Relaxed crystal structures

GaSi3 (R-3m), relaxed in r2SCAN:
{"group": "R-3m", "cell": {"a": 7.958, "c": 9.188}, "sites": [["Ga", "6c", 0, 0, 0.1458], ["Si", "18h", 0.1627, 0.8373, 0.4621]]}

GaSi3 (I-42d), relaxed in r2SCAN:
{"group": "I-42d", "cell": {"a": 5.542, "c": 10.942}, "sites": [["Ga", "4a", 0, 0, 0], ["Si", "4b", 0, 0, 0.5], ["Si", "8d", 0.2604, 0.25, 0.125]]}

GaSi3 (P-3m1), relaxed in r2SCAN:
{"group": "P-3m1", "cell": {"a": 3.994, "c": 11.896}, "sites": [["Si", "2c", 0, 0, 0.0992], ["Si", "2d", "1/3", "2/3", 0.161], ["Si", "2d", "1/3", "2/3", 0.3601], ["Ga", "2d", "2/3", "1/3", 0.4014]]}

GaSi3 (Pmma), relaxed in r2SCAN:
{"group": "Pmma", "cell": {"a": 3.897, "b": 3.858, "c": 20.803}, "sites": [["Si", "2e", 0.25, 0, 0.0324], ["Si", "2f", 0.25, 0.5, 0.0977], ["Si", "2f", 0.75, 0.5, 0.1625], ["Si", "2e", 0.75, 0, 0.2279], ["Si", "2e", 0.25, 0, 0.2925], ["Si", "2f", 0.25, 0.5, 0.3585], ["Ga", "2f", 0.75, 0.5, 0.4316], ["Ga", "2e", 0.25, 0, 0.46]]}

GaSi3 (P-3m1), relaxed in r2SCAN:
{"group": "P-3m1", "cell": {"a": 3.873, "c": 25.041}, "sites": [["Si", "2c", 0, 0, 0.0471], ["Si", "2d", "1/3", "2/3", 0.0781], ["Si", "2d", "1/3", "2/3", 0.1723], ["Si", "2d", "2/3", "1/3", 0.2032], ["Si", "2d", "2/3", "1/3", 0.2976], ["Si", "2c", 0, 0, 0.3281], ["Ga", "2c", 0, 0, 0.4254], ["Ga", "2d", "1/3", "2/3", 0.4734]]}

GaSi3 (Cmce), relaxed in r2SCAN:
{"group": "Cmce", "cell": {"a": 3.882, "b": 154.802, "c": 5.367}, "sites": [["Si", "8f", 0, 0.0062, 0.1254], ["Si", "8f", 0, 0.0187, 0.8746], ["Si", "8f", 0, 0.0312, 0.1254], ["Si", "8f", 0, 0.0437, 0.8746], ["Si", "8f", 0, 0.0561, 0.1254], ["Si", "8f", 0, 0.0686, 0.8746], ["Si", "8f", 0, 0.0811, 0.1254], ["Si", "8f", 0, 0.0935, 0.8746], ["Si", "8f", 0, 0.106, 0.1254], ["Si", "8f", 0, 0.1185, 0.8746], ["Si", "8f", 0, 0.131, 0.1254], ["Si", "8f", 0, 0.1434, 0.8746], ["Si", "8f", 0, 0.1559, 0.1255], ["Si", "8f", 0, 0.1684, 0.8739], ["Si", "8f", 0, 0.1808, 0.1249], ["Ga", "8f", 0, 0.1948, 0.9212], ["Ga", "8f", 0, 0.2046, 0.428], ["Ga", "8f", 0, 0.22, 0.5749], ["Ga", "8f", 0, 0.2297, 0.0736], ["Ga", "8f", 0, 0.2451, 0.9256]]}

GaSi3 (P-1), relaxed in r2SCAN:
{"group": "P-1", "cell": {"a": 3.85, "b": 5.466, "c": 76.956, "alpha": 90.6, "beta": 90.12, "gamma": 89.81}, "sites": [["Si", "2i", 0.0008, 0.1269, 0.0125], ["Si", "2i", 0.5002, 0.3768, 0.0125], ["Si", "2i", 0.0012, 0.8804, 0.0375], ["Si", "2i", 0.5018, 0.6306, 0.0375], ["Si", "2i", 0.0029, 0.1342, 0.0625], ["Si", "2i", 0.5023, 0.3841, 0.0625], ["Si", "2i", 0.0033, 0.8878, 0.0874], ["Si", "2i", 0.5039, 0.6379, 0.0874], ["Si", "2i", 0.0049, 0.1416, 0.1124], ["Si", "2i", 0.5043, 0.3914, 0.1124], ["Si", "2i", 0.0054, 0.8951, 0.1374], ["Si", "2i", 0.506, 0.6453, 0.1374], ["Si", "2i", 0.007, 0.149, 0.1624], ["Si", "2i", 0.5064, 0.3988, 0.1624], ["Si", "2i", 0.0074, 0.9025, 0.1874], ["Si", "2i", 0.508, 0.6526, 0.1874], ["Si", "2i", 0.009, 0.1563, 0.2123], ["Si", "2i", 0.5085, 0.4062, 0.2123], ["Si", "2i", 0.0094, 0.9099, 0.2373], ["Si", "2i", 0.51, 0.66, 0.2373], ["Si", "2i", 0.011, 0.1638, 0.2623], ["Si", "2i", 0.5104, 0.4136, 0.2623], ["Si", "2i", 0.0114, 0.9173, 0.2873], ["Si", "2i", 0.512, 0.6675, 0.2873], ["Si", "2i", 0.013, 0.1717, 0.3122], ["Si", "2i", 0.5124, 0.4208, 0.3123], ["Si", "2i", 0.0125, 0.9229, 0.3371], ["Si", "2i", 0.5145, 0.677, 0.3371], ["Si", "2i", 0.017, 0.1802, 0.3616], ["Si", "2i", 0.5117, 0.4292, 0.3618], ["Ga", "2i", 0.1223, 1.0269, 0.3905], ["Ga", "2i", 0.377, 0.576, 0.3909], ["Ga", "2i", 0.862, 0.391, 0.4099], ["Ga", "2i", 0.6439, 0.9079, 0.4116], ["Ga", "2i", 0.7584, 0.3643, 0.4419], ["Ga", "2i", 0.7391, 0.8636, 0.4433], ["Ga", "2i", 0.2483, 0.1245, 0.4594], ["Ga", "2i", 0.249, 0.6219, 0.4594], ["Ga", "2i", 0.2497, 0.1229, 0.4917], ["Ga", "2i", 0.2502, 0.6232, 0.4918]]}

GaSi3 (C2/m), relaxed in r2SCAN:
{"group": "C2/m", "cell": {"a": 154.8, "b": 3.874, "c": 5.378, "beta": 90.55}, "sites": [["Ga", "4i", 0.1944, 1, 0.4649], ["Ga", "4i", 0.2044, 1, 0.9148], ["Ga", "4i", 0.2199, 1, 0.0468], ["Ga", "4i", 0.2302, 1, 0.5148], ["Ga", "4i", 0.2457, 1, 0.3919], ["Ga", "4i", 0.2556, 1, 0.9689], ["Ga", "4i", 0.2707, 1, 0.1333], ["Ga", "4i", 0.2801, 1, 0.6077], ["Ga", "4i", 0.2951, 1, 0.4452], ["Ga", "4i", 0.3048, 1, 0.8832], ["Si", "4i", 0.0062, 1, 0.627], ["Si", "4i", 0.0187, 1, 0.3799], ["Si", "4i", 0.0312, 1, 0.6339], ["Si", "4i", 0.0436, 1, 0.3868], ["Si", "4i", 0.0561, 1, 0.6407], ["Si", "4i", 0.0686, 1, 0.3937], ["Si", "4i", 0.0811, 1, 0.6476], ["Si", "4i", 0.0935, 1, 0.4006], ["Si", "4i", 0.106, 1, 0.6546], ["Si", "4i", 0.1185, 1, 0.4075], ["Si", "4i", 0.1309, 1, 0.6615], ["Si", "4i", 0.1434, 1, 0.4144], ["Si", "4i", 0.1558, 1, 0.6686], ["Si", "4i", 0.1683, 1, 0.4203], ["Si", "4i", 0.1806, 1, 0.6766], ["Si", "4i", 0.3192, 1, 0.0734], ["Si", "4i", 0.3316, 1, 0.8275], ["Si", "4i", 0.3441, 1, 0.0821], ["Si", "4i", 0.3566, 1, 0.8351], ["Si", "4i", 0.3691, 1, 0.089], ["Si", "4i", 0.3815, 1, 0.842], ["Si", "4i", 0.394, 1, 0.0959], ["Si", "4i", 0.4065, 1, 0.8489], ["Si", "4i", 0.4189, 1, 0.1028], ["Si", "4i", 0.4314, 1, 0.8558], ["Si", "4i", 0.4439, 1, 0.1097], ["Si", "4i", 0.4564, 1, 0.8627], ["Si", "4i", 0.4688, 1, 0.1166], ["Si", "4i", 0.4813, 1, 0.8696], ["Si", "4i", 0.4938, 1, 0.1235]]}

GaSi3 (P-3m1), relaxed in r2SCAN:
{"group": "P-3m1", "cell": {"a": 3.86, "c": 126.573}, "sites": [["Si", "2c", 0, 0, 0.0093], ["Si", "2d", "1/3", "2/3", 0.0155], ["Si", "2d", "1/3", "2/3", 0.0341], ["Si", "2d", "2/3", "1/3", 0.0403], ["Si", "2d", "2/3", "1/3", 0.0589], ["Si", "2c", 0, 0, 0.0651], ["Si", "2c", 0, 0, 0.0837], ["Si", "2d", "1/3", "2/3", 0.0899], ["Si", "2d", "1/3", "2/3", 0.1085], ["Si", "2d", "2/3", "1/3", 0.1147], ["Si", "2d", "2/3", "1/3", 0.1333], ["Si", "2c", 0, 0, 0.1395], ["Si", "2c", 0, 0, 0.1581], ["Si", "2d", "1/3", "2/3", 0.1643], ["Si", "2d", "1/3", "2/3", 0.1829], ["Si", "2d", "2/3", "1/3", 0.1891], ["Si", "2d", "2/3", "1/3", 0.2077], ["Si", "2c", 0, 0, 0.2139], ["Si", "2c", 0, 0, 0.2325], ["Si", "2d", "1/3", "2/3", 0.2387], ["Si", "2d", "1/3", "2/3", 0.2573], ["Si", "2d", "2/3", "1/3", 0.2635], ["Si", "2d", "2/3", "1/3", 0.2821], ["Si", "2c", 0, 0, 0.2883], ["Si", "2c", 0, 0, 0.3069], ["Si", "2d", "1/3", "2/3", 0.3131], ["Si", "2d", "1/3", "2/3", 0.3317], ["Si", "2d", "2/3", "1/3", 0.3379], ["Si", "2d", "2/3", "1/3", 0.3565], ["Si", "2c", 0, 0, 0.3626], ["Ga", "2c", 0, 0, 0.3819], ["Ga", "2d", "1/3", "2/3", 0.3922], ["Ga", "2d", "2/3", "1/3", 0.4029], ["Ga", "2c", 0, 0, 0.4131], ["Ga", "2c", 0, 0, 0.4331], ["Ga", "2d", "1/3", "2/3", 0.4435], ["Ga", "2d", "2/3", "1/3", 0.4541], ["Ga", "2c", 0, 0, 0.4644], ["Ga", "2c", 0, 0, 0.4844], ["Ga", "2d", "1/3", "2/3", 0.4947]]}

GaSi3 (P-3), relaxed in r2SCAN:
{"group": "P-3", "cell": {"a": 6.633, "c": 42.991}, "sites": [["Si", "2c", 0, 0, 0.0274], ["Si", "2d", "1/3", "2/3", 0.0274], ["Si", "2d", "2/3", "1/3", 0.0274], ["Si", "6g", 0.3334, 0.0001, 0.0459], ["Si", "6g", 0.3334, 0.0002, 0.1007], ["Si", "6g", 0.6664, -0.0004, 0.1191], ["Si", "6g", 0.6662, -0.0006, 0.174], ["Si", "2c", 0, 0, 0.1923], ["Si", "2d", "1/3", "2/3", 0.1927], ["Si", "2d", "2/3", "1/3", 0.1922], ["Si", "2c", 0, 0, 0.2471], ["Si", "2d", "1/3", "2/3", 0.2477], ["Si", "2d", "2/3", "1/3", 0.2469], ["Si", "6g", 0.334, 0.0023, 0.2656], ["Si", "6g", 0.3339, 0.0018, 0.3205], ["Si", "6g", 0.6642, -0.0039, 0.3389], ["Ga", "6g", 0.5856, 0.9035, 0.394], ["Ga", "2c", 0, 0, 0.4182], ["Ga", "6g", 0.4162, 0.0962, 0.4288], ["Ga", "6g", 0.3979, 0.1214, 0.487]]}

GaSi3 (P3), relaxed in r2SCAN:
{"group": "P3", "cell": {"a": 6.632, "c": 42.914}, "sites": [["Si", "1a", 0, 0, 0.0274], ["Si", "1b", "1/3", "2/3", 0.0275], ["Si", "1c", "2/3", "1/3", 0.0274], ["Si", "3d", 0.3334, 0.0002, 0.046], ["Si", "3d", 0.3335, 0.0003, 0.1009], ["Si", "3d", 0.6665, -0.0004, 0.1194], ["Si", "3d", 0.6664, -0.0007, 0.1743], ["Si", "1a", 0, 0, 0.1928], ["Si", "1b", "1/3", "2/3", 0.1931], ["Si", "1c", "2/3", "1/3", 0.1924], ["Si", "1a", 0, 0, 0.2478], ["Si", "1b", "1/3", "2/3", 0.2482], ["Si", "1c", "2/3", "1/3", 0.2472], ["Si", "3d", 0.3349, 0.0028, 0.2662], ["Si", "3d", 0.335, 0.0024, 0.3211], ["Si", "3d", 0.665, 0.9949, 0.3396], ["Ga", "3d", 0.6045, 0.8973, 0.3948], ["Ga", "1a", 0, 0, 0.4264], ["Ga", "3d", 0.4262, 0.0948, 0.4274], ["Ga", "3d", 0.4305, 0.098, 0.4862], ["Ga", "1a", 0, 0, 0.486], ["Ga", "3d", 0.6076, 0.8893, 0.5182], ["Ga", "3d", 0.6129, 0.8924, 0.576], ["Ga", "3d", 0.4064, 0.1041, 0.605], ["Si", "3d", 0.3366, 0.0056, 0.6602], ["Si", "3d", 0.6657, 0.9971, 0.6787], ["Si", "3d", 0.6655, 0.9972, 0.7337], ["Si", "1a", 0, 0, 0.7523], ["Si", "1b", "1/3", "2/3", 0.7527], ["Si", "1c", "2/3", "1/3", 0.7517], ["Si", "1a", 0, 0, 0.8072], ["Si", "1b", "1/3", "2/3", 0.8074], ["Si", "1c", "2/3", "1/3", 0.8068], ["Si", "3d", 0.3338, 0.0007, 0.8257], ["Si", "3d", 0.3336, 0.0004, 0.8806], ["Si", "3d", 0.6665, -0.0003, 0.8991], ["Si", "3d", 0.6666, -0.0002, 0.954], ["Si", "1a", 0, 0, 0.9725], ["Si", "1b", "1/3", "2/3", 0.9726], ["Si", "1c", "2/3", "1/3", 0.9725]]}

GaSi3 (Pmna), relaxed in r2SCAN:
{"group": "Pmna", "cell": {"a": 3.886, "b": 61.927, "c": 5.36}, "sites": [["Ga", "4h", 0, 0.0192, 0.0731], ["Ga", "4h", 0, 0.0437, 0.5733], ["Ga", "4h", 0, 0.082, 0.4288], ["Ga", "4h", 0, 0.1063, 0.9212], ["Si", "4h", 0, 0.1416, 0.125], ["Si", "4h", 0, 0.1726, 0.8739], ["Si", "4h", 0, 0.2037, 0.1255], ["Si", "4h", 0, 0.2349, 0.8746], ["Si", "4h", 0, 0.2661, 0.1254], ["Si", "4h", 0, 0.2973, 0.8746], ["Si", "4h", 0, 0.3285, 0.1254], ["Si", "4h", 0, 0.3597, 0.8746], ["Si", "4h", 0, 0.3908, 0.1254], ["Si", "4h", 0, 0.422, 0.8746], ["Si", "4h", 0, 0.4532, 0.1254], ["Si", "4h", 0, 0.4844, 0.8746]]}

GaSi3 (P-3m1), no spin, relaxed in r2SCAN:
{"group": "P-3m1", "cell": {"a": 3.873, "c": 122.997}, "sites": [["Si", "2c", 0, 0, 0.0096], ["Si", "2d", "1/3", "2/3", 0.0159], ["Si", "2d", "1/3", "2/3", 0.0351], ["Si", "2d", "2/3", "1/3", 0.0414], ["Si", "2d", "2/3", "1/3", 0.0606], ["Si", "2c", 0, 0, 0.0669], ["Si", "2c", 0, 0, 0.0861], ["Si", "2d", "1/3", "2/3", 0.0924], ["Si", "2d", "1/3", "2/3", 0.1115], ["Si", "2d", "2/3", "1/3", 0.1179], ["Si", "2d", "2/3", "1/3", 0.137], ["Si", "2c", 0, 0, 0.1434], ["Si", "2c", 0, 0, 0.1625], ["Si", "2d", "1/3", "2/3", 0.1689], ["Si", "2d", "1/3", "2/3", 0.188], ["Si", "2d", "2/3", "1/3", 0.1943], ["Si", "2d", "2/3", "1/3", 0.2135], ["Si", "2c", 0, 0, 0.2198], ["Si", "2c", 0, 0, 0.239], ["Si", "2d", "1/3", "2/3", 0.2453], ["Si", "2d", "1/3", "2/3", 0.2645], ["Si", "2d", "2/3", "1/3", 0.2708], ["Si", "2d", "2/3", "1/3", 0.29], ["Si", "2c", 0, 0, 0.2963], ["Si", "2c", 0, 0, 0.3155], ["Si", "2d", "1/3", "2/3", 0.3218], ["Si", "2d", "1/3", "2/3", 0.341], ["Si", "2d", "2/3", "1/3", 0.3473], ["Si", "2d", "2/3", "1/3", 0.3665], ["Si", "2c", 0, 0, 0.3727], ["Ga", "2c", 0, 0, 0.3922], ["Ga", "2d", "1/3", "2/3", 0.4022], ["Ga", "2c", 0, 0, 0.4132], ["Ga", "2d", "1/3", "2/3", 0.4245], ["Ga", "2d", "2/3", "1/3", 0.4367], ["Ga", "2c", 0, 0, 0.4484], ["Ga", "2d", "2/3", "1/3", 0.4591], ["Ga", "2c", 0, 0, 0.4707], ["Ga", "2d", "1/3", "2/3", 0.483], ["Ga", "2d", "2/3", "1/3", 0.4947]]}
